Relaxed point defects in Mg2PdO4 (Cm)

Each is one defect in a periodic cell, named by the atoms that it adds and removes. Nearby atoms may have rearranged, and its site needn't be the most stable one. Unless it was free, the lattice is the bulk crystal's, which may come from another functional.

Pd in place of one O atom (Mg24O47Pd13, charge -1, atomic moments summing to 1 μB), loosely relaxed in r2SCAN:
84
Lattice="-3.5036 0 9.7881 5.2107 -9.0122 -0.0096 5.2107 9.0122 -0.0096" pbc="T T T"
Pd 5.152 -3.022 0.033
Pd 5.151 3.018 0.033
Pd 0.018 -0.001 0.053
Mg 1.66 -3.026 0.564
Mg 1.661 3.023 0.564
Mg 6.878 -0.001 0.694
O 3.505 -3.217 1.199
O 3.505 3.214 1.2
O 5.937 -4.395 1.285
O 5.934 -1.652 1.299
O 0.809 -1.369 1.311
O 0.81 1.366 1.311
O 5.934 1.65 1.299
O 5.935 4.392 1.285
O 3.49 -6.05 1.406
O 8.828 -0.001 1.35
O 3.49 6.048 1.408
O 3.516 -0.001 1.477
Pd 4.34 -7.489 2.511
Pd 4.287 -4.52 2.48
Mg 6.91 -2.981 2.529
Mg 6.91 2.98 2.528
Pd 4.287 4.518 2.482
Pd 4.339 7.487 2.513
Pd 4.33 -1.486 2.569
Mg 1.778 -0.001 2.572
Pd 4.334 1.481 2.573
O 5.051 -5.994 3.63
O 2.66 -4.608 3.614
O 5.121 -3.059 3.569
O 7.909 -1.559 3.63
O 7.912 1.563 3.627
O 5.122 3.056 3.569
O 2.659 4.608 3.615
O 5.05 5.993 3.632
O 2.676 -1.399 3.72
O -0.15 -0.001 3.697
O 2.677 1.396 3.721
Pd 5.768 -0.012 4.132
Mg 1.77 -3.012 4.354
Mg 1.771 3.01 4.353
Mg 8.268 0.005 4.8
Mg 3.383 -5.962 4.976
Mg 3.383 5.961 4.978
Mg 3.314 -0.001 5.076
Mg 5.238 -2.996 5.601
Mg 5.238 2.992 5.601
Mg 0.224 -0.004 5.767
O -0.969 1.523 6.15
O 1.827 -5.995 6.181
O 4.304 -4.637 6.206
O -0.967 -1.53 6.153
O 6.853 -0.001 6.191
O 4.304 4.633 6.206
O 1.826 5.991 6.181
O 1.66 -2.962 6.295
O 4.313 -1.388 6.283
O 4.313 1.385 6.283
O 1.66 2.958 6.295
O 1.916 -0.002 6.382
Mg 2.533 -7.45 7.345
Mg 2.557 -4.515 7.312
Pd -0.058 -2.979 7.345
Pd -0.059 2.974 7.344
Mg 2.556 4.511 7.312
Mg 2.533 7.447 7.345
Mg 2.605 -1.495 7.427
Pd 5.186 -0.001 7.399
Mg 2.605 1.492 7.426
O 3.456 -6.01 8.429
O 3.456 6.006 8.429
O 0.849 -4.353 8.531
O 0.848 4.348 8.531
O 3.24 -3.013 8.639
O 0.849 -1.633 8.606
O 6.113 -1.378 8.606
O -1.96 -0.002 8.601
O 3.559 -0.002 8.559
O 6.113 1.375 8.606
O 0.849 1.629 8.606
O 3.24 3.01 8.639
Mg 5.102 -3.019 9.174
Mg 5.102 3.016 9.173
Mg -0.102 -0.002 9.28

Pd in place of one Mg atom (Mg23O48Pd13, charge +2), loosely relaxed in r2SCAN:
84
Lattice="-3.5036 0 9.7881 5.2107 -9.0122 -0.0096 5.2107 9.0122 -0.0096" pbc="T T T"
Pd 5.22 -3 0.048
Pd 5.219 2.999 0.049
Pd 0.006 0 0.059
Mg 1.679 -3.013 0.589
Mg 6.903 0 0.599
Mg 1.678 3.014 0.589
O 5.982 -4.377 1.311
O 5.967 -1.617 1.332
O 0.779 -1.385 1.323
O 0.779 1.386 1.323
O 5.967 1.617 1.333
O 5.982 4.378 1.311
O 3.513 -6.007 1.442
O 3.598 -2.987 1.372
O 8.809 0 1.358
O 3.597 2.988 1.372
O 3.513 6.007 1.443
O 3.507 0 1.454
Pd 4.33 -7.502 2.517
Pd 4.33 -4.509 2.518
Mg 6.964 -3.013 2.547
Pd 4.339 -1.507 2.513
Mg 1.719 0 2.511
Pd 4.338 1.507 2.513
Mg 6.964 3.014 2.547
Pd 4.331 4.509 2.518
Pd 4.33 7.502 2.518
O 5.065 -6.004 3.613
O 2.707 -4.582 3.65
O 5.151 -3.003 3.574
O 7.92 -1.595 3.638
O -0.053 0 3.58
O 5.079 0.001 3.641
O 7.92 1.596 3.638
O 5.152 3.003 3.574
O 2.707 4.582 3.65
O 5.065 6.004 3.614
O 2.705 -1.382 3.699
O 2.705 1.383 3.699
Mg 1.754 -3.043 4.414
Mg 7.062 0 4.398
Mg 1.754 3.043 4.414
Mg 3.409 -6.009 5.019
Pd 3.465 -0.001 4.972
Mg 3.409 6.009 5.019
Mg 5.254 -3.043 5.622
Mg 0.026 0 5.618
Mg 5.253 3.043 5.622
O 1.828 -6.021 6.206
O 4.323 -4.638 6.244
O -0.865 -1.619 6.245
O 4.286 -1.344 6.206
O 1.913 0 6.156
O 4.286 1.343 6.205
O -0.865 1.62 6.244
O 4.324 4.639 6.243
O 1.828 6.021 6.206
O 1.698 -2.984 6.331
O 6.884 0 6.317
O 1.698 2.984 6.331
Mg 2.595 -7.482 7.344
Mg 2.579 -4.544 7.346
Mg 2.579 4.545 7.346
Mg 2.595 7.483 7.344
Pd -0.016 -2.998 7.392
Mg 2.577 -1.508 7.407
Pd 5.201 -0.001 7.402
Mg 2.577 1.509 7.407
Pd -0.016 2.999 7.392
O 3.503 -6.011 8.468
O 3.488 0.001 8.47
O 3.503 6.012 8.468
O 0.907 -4.354 8.625
O 0.898 -1.624 8.62
O 6.093 -1.349 8.603
O 6.092 1.349 8.603
O 0.898 1.625 8.62
O 0.908 4.354 8.625
O 3.278 -3.007 8.654
O -1.956 0 8.653
O 3.277 3.007 8.654
Mg 5.15 -3.025 9.205
Mg -0.094 0 9.216
Mg 5.15 3.026 9.205

Pd in place of one Mg atom (Mg23O48Pd13, charge +1, atomic moments summing to 0.9 μB), loosely relaxed in r2SCAN:
84
Lattice="-3.5036 0 9.7881 5.2107 -9.0122 -0.0096 5.2107 9.0122 -0.0096" pbc="T T T"
Pd 5.209 -3.017 0.041
Pd 5.21 3.015 0.042
Pd 0.013 0 0.067
Mg 1.688 -3.018 0.581
Mg 6.883 -0.002 0.616
Mg 1.688 3.015 0.583
O 5.977 -4.393 1.302
O 3.577 -3.088 1.309
O 5.966 -1.642 1.319
O 0.787 -1.386 1.328
O 0.787 1.385 1.328
O 5.966 1.64 1.322
O 3.579 3.076 1.317
O 5.976 4.391 1.303
O 3.504 -6.026 1.436
O 8.806 -0.001 1.353
O 3.505 6.024 1.437
O 3.524 0.005 1.473
Pd 4.332 -7.507 2.519
Pd 4.327 -4.528 2.507
Mg 6.954 -3.015 2.541
Pd 4.342 -1.535 2.523
Mg 1.749 0 2.522
Pd 4.343 1.537 2.525
Mg 6.956 3.015 2.542
Pd 4.327 4.527 2.508
Pd 4.332 7.507 2.52
O 5.07 -6.013 3.624
O 2.705 -4.588 3.646
O 5.16 -3.059 3.578
O 7.916 -1.589 3.636
O -0.041 0 3.583
O 7.918 1.591 3.636
O 5.161 3.057 3.58
O 2.706 4.589 3.646
O 5.07 6.013 3.623
O 2.711 -1.385 3.725
O 5.09 0.015 3.702
O 2.71 1.391 3.723
Mg 1.758 -3.041 4.408
Mg 7.038 0.002 4.404
Mg 1.756 3.045 4.409
Mg 3.409 -6.012 5.013
Pd 3.475 0.003 4.981
Mg 3.408 6.014 5.013
Mg 5.254 -3.045 5.609
Mg 0.034 0 5.621
Mg 5.255 3.046 5.611
O 1.829 -6.024 6.203
O 4.319 -4.638 6.239
O -0.869 -1.616 6.243
O 4.293 -1.349 6.22
O 1.907 0 6.172
O 4.293 1.352 6.223
O -0.869 1.616 6.244
O 4.318 4.639 6.238
O 1.828 6.024 6.203
O 1.697 -2.985 6.327
O 6.894 0 6.332
O 1.696 2.985 6.328
Mg 2.597 -7.483 7.346
Mg 2.579 -4.544 7.341
Mg 2.578 4.544 7.341
Mg 2.597 7.483 7.346
Pd -0.019 -3.001 7.386
Mg 2.576 -1.507 7.409
Pd 5.204 0.001 7.412
Mg 2.575 1.507 7.409
Pd -0.019 3.001 7.387
O 3.497 -6.012 8.461
O 3.488 0 8.482
O 3.496 6.012 8.459
O 0.904 -4.369 8.603
O 3.279 -3.006 8.646
O 0.892 -1.63 8.62
O 6.099 -1.352 8.61
O 6.1 1.352 8.61
O 0.892 1.629 8.62
O 3.278 3.007 8.647
O 0.904 4.368 8.606
O -1.944 0 8.66
Mg 5.142 -3.023 9.207
Mg 5.143 3.023 9.207
Mg -0.084 -0.001 9.252

Mg in place of one Pd atom (Mg57O112Pd27, charge -2), loosely relaxed in r2SCAN:
196
Lattice="-6.9178 -6.0081 -9.7688 1.7071 -9.0122 9.7785 -8.7143 3.0041 9.7977" pbc="T T T"
Pd -6.911 -6.006 -9.699
O -6.942 -6.08 -6.155
Mg -6.877 -6.027 -4.159
O -5.08 -6.011 -3.552
O -5.23 -9.013 -3.457
O -7.813 -7.638 -3.507
O -7.799 -4.394 -3.508
O -5.224 -3.006 -3.453
O -10.449 -6.016 -3.437
Pd -6.935 -9.013 -2.38
Mg -9.549 -7.543 -2.415
Mg -4.34 -7.482 -2.425
Mg -9.547 -4.474 -2.422
Mg -4.342 -4.537 -2.428
Pd -6.932 -3.011 -2.384
O -8.628 -9.015 -1.277
O -3.412 -6.01 -1.289
O -8.619 -3.011 -1.273
O -6.003 -10.374 -1.157
O -6.012 -7.647 -1.151
O -8.865 -6.01 -1.116
O -11.229 -4.647 -1.131
O -6.005 -4.374 -1.143
O -3.649 -3.009 -1.126
Mg -6.988 -6.01 -0.584
Mg -12.214 -2.996 -0.556
Mg -1.776 -2.995 -0.569
Mg -6.985 -12.003 -0.518
Pd -5.197 -9.014 0.066
Pd -10.413 -6.01 0.08
Pd -5.199 -3.005 0.069
Mg -8.714 -9.032 0.634
Mg -3.522 -6.005 0.617
Mg -8.735 -3.006 0.626
O -4.414 -13.668 1.318
O -9.658 -10.641 1.35
O -4.422 -10.394 1.326
O -4.427 -7.629 1.337
O -9.644 -7.398 1.346
O -9.638 -4.63 1.347
O -4.436 -4.386 1.343
O -4.438 -1.618 1.337
O -9.641 -1.381 1.348
O -1.59 -0.043 1.346
O -6.923 -11.957 1.432
O -6.819 -8.982 1.362
O -12.037 -6.005 1.396
O -6.913 -5.999 1.446
O -1.615 -6.017 1.369
O -14.852 -4.392 1.356
O -6.827 -3.005 1.378
O -1.716 -3.028 1.438
O -12.116 -3.006 1.477
Pd -6.086 -10.53 2.532
Pd -11.303 -7.515 2.548
Pd -6.087 -7.506 2.535
Pd -6.093 -4.508 2.537
Pd -0.886 -4.499 2.53
Pd -6.095 -1.495 2.536
Pd -0.879 -1.494 2.531
Mg -6.113 -13.514 2.583
Mg -8.623 -12.054 2.569
Mg -3.474 -9.022 2.565
Mg -8.67 -6.013 2.566
Pd -11.3 -4.501 2.552
Mg -13.931 -2.979 2.588
Mg -3.454 -2.991 2.562
Pd -11.306 -1.503 2.555
O -10.569 -9.014 3.647
O -5.259 -8.986 3.603
O -10.476 -6.013 3.609
O -5.355 -6 3.644
O -5.273 -3.001 3.597
O -0.149 -3.021 3.64
O -5.369 -0.002 3.637
O -7.783 -13.427 3.681
O -5.328 -11.954 3.655
O -7.716 -10.589 3.66
O -2.496 -10.418 3.664
O -12.93 -7.591 3.682
O -2.506 -7.597 3.658
O -7.717 -7.419 3.666
O -7.723 -4.593 3.668
O -12.92 -4.411 3.677
O -2.513 -4.42 3.661
O -10.567 -3.003 3.656
O -12.922 -1.577 3.694
O -2.513 -1.588 3.665
O -7.723 -1.414 3.671
Mg -3.483 -11.992 4.379
Mg -8.623 -9.021 4.399
Mg -13.866 -5.991 4.406
Mg -3.427 -6.01 4.396
Mg -8.637 -3.003 4.407
Mg -3.402 0.045 4.384
Mg -7.015 -12.058 4.989
Mg -12.224 -9.016 5.047
Mg -1.801 -9.01 5.033
Mg -7.01 -6.011 5.033
Mg -12.236 -3 5.046
Mg -1.798 -2.993 5.023
Mg -7.014 0.003 5.037
Mg -10.363 -12.026 5.673
Mg -5.178 -9.029 5.654
Mg -10.385 -6.011 5.679
Mg 0.037 -6.009 5.674
Mg -5.17 -2.999 5.668
Mg -10.393 0.005 5.688
O -0.893 -10.386 6.249
O -13.789 -9.016 6.236
O -3.376 -9.012 6.216
O -0.894 -7.633 6.248
O -8.582 -6.008 6.225
O -3.373 -3.01 6.219
O -8.585 -0.002 6.222
O -8.578 -12.007 6.253
O -6.105 -10.645 6.273
O -11.301 -10.388 6.258
O -8.724 -9.01 6.332
O -11.304 -7.642 6.262
O -6.097 -7.386 6.255
O -3.525 -6.009 6.326
O -6.101 -4.629 6.254
O -11.308 -4.38 6.264
O -0.891 -4.38 6.25
O -8.732 -3.007 6.337
O -11.306 -1.634 6.271
O -6.103 -1.377 6.259
O -6.099 1.371 6.254
Mg -7.832 -10.552 7.361
Mg -13.048 -10.492 7.387
Mg -2.631 -10.485 7.355
Pd -10.432 -9.015 7.403
Pd -0.021 -9.013 7.396
Mg -13.048 -7.542 7.372
Mg -7.837 -7.483 7.361
Mg -2.627 -7.544 7.358
Pd -5.229 -6.007 7.392
Mg -7.84 -4.538 7.363
Mg -2.627 -4.477 7.355
Pd -10.438 -3.009 7.408
Mg -7.844 -1.469 7.364
Pd -5.231 -0.001 7.398
Mg -7.846 1.478 7.376
O -12.12 -9.006 8.504
O -1.717 -9.014 8.492
O -6.92 -6.007 8.496
O -6.927 -0.008 8.501
O -4.303 -10.655 8.633
O -9.511 -10.374 8.644
O -9.511 -7.648 8.64
O 0.895 -7.646 8.625
O -4.312 -7.369 8.623
O -1.944 -6.009 8.645
O -4.311 -4.639 8.626
O -9.517 -4.375 8.643
O -9.52 -1.645 8.641
O -4.31 -1.364 8.634
O -9.531 1.627 8.625
O -12.356 -12.019 8.659
O -7.148 -9.012 8.665
O -12.358 -6.006 8.662
O -7.153 -3.007 8.661
Mg -5.268 -9.016 9.203
Mg -10.496 -6.018 9.222
Mg -5.279 -3.001 9.208
Pd -3.495 -6.009 9.842
Pd -8.702 -9.012 9.858
Pd -8.707 -3.006 9.856
Mg -12.276 -9.062 10.42
Mg -1.748 -9.017 10.414
Mg -7.027 -6.008 10.403
Mg -7.036 0.009 10.407
O -7.931 -7.629 11.127
O -2.742 -7.398 11.096
O -7.933 -4.384 11.127
O -7.94 -1.624 11.126
O -10.327 -9.01 11.173
O -5.213 -9.015 11.23
O -10.413 -6.009 11.245
O -5.124 -6.007 11.156
O -5.214 -2.997 11.231
Pd -9.593 -7.505 12.33
Pd -4.385 -7.516 12.311
Pd -9.593 -4.512 12.33
Pd -4.389 -4.502 12.314
Mg -6.968 -9.01 12.353
Mg -6.971 -2.999 12.357
O -8.772 -9.008 13.391
O -6.014 -7.595 13.449
O -8.856 -6.007 13.433
O -3.573 -6.003 13.362
O -6.019 -4.415 13.448
O -8.775 -3.008 13.393
Mg -6.925 -6.005 14.192
O -7.03 -6.007 16.116
